Relaxed crystal structures

Co4GeSi7 (Fd-3m), relaxed in r2SCAN:
{"group": "Fd-3m", "origin": 2, "cell": {"a": 10.695}, "sites": [["Co", "32e", 0.2513, 0.2513, 0.2513], ["Ge", "8a", 0.125, 0.125, 0.125], ["Si", "8b", 0.375, 0.375, 0.375], ["Si", "48f", 0.3773, 0.125, 0.125]]}

Co4AlSi3 (Im-3m), relaxed in r2SCAN:
{"group": "Im-3m", "cell": {"a": 5.537}, "sites": [["Co", "8c", 0.25, 0.25, 0.25], ["Al", "2a", 0, 0, 0], ["Si", "6b", 0, 0.5, 0.5]]}
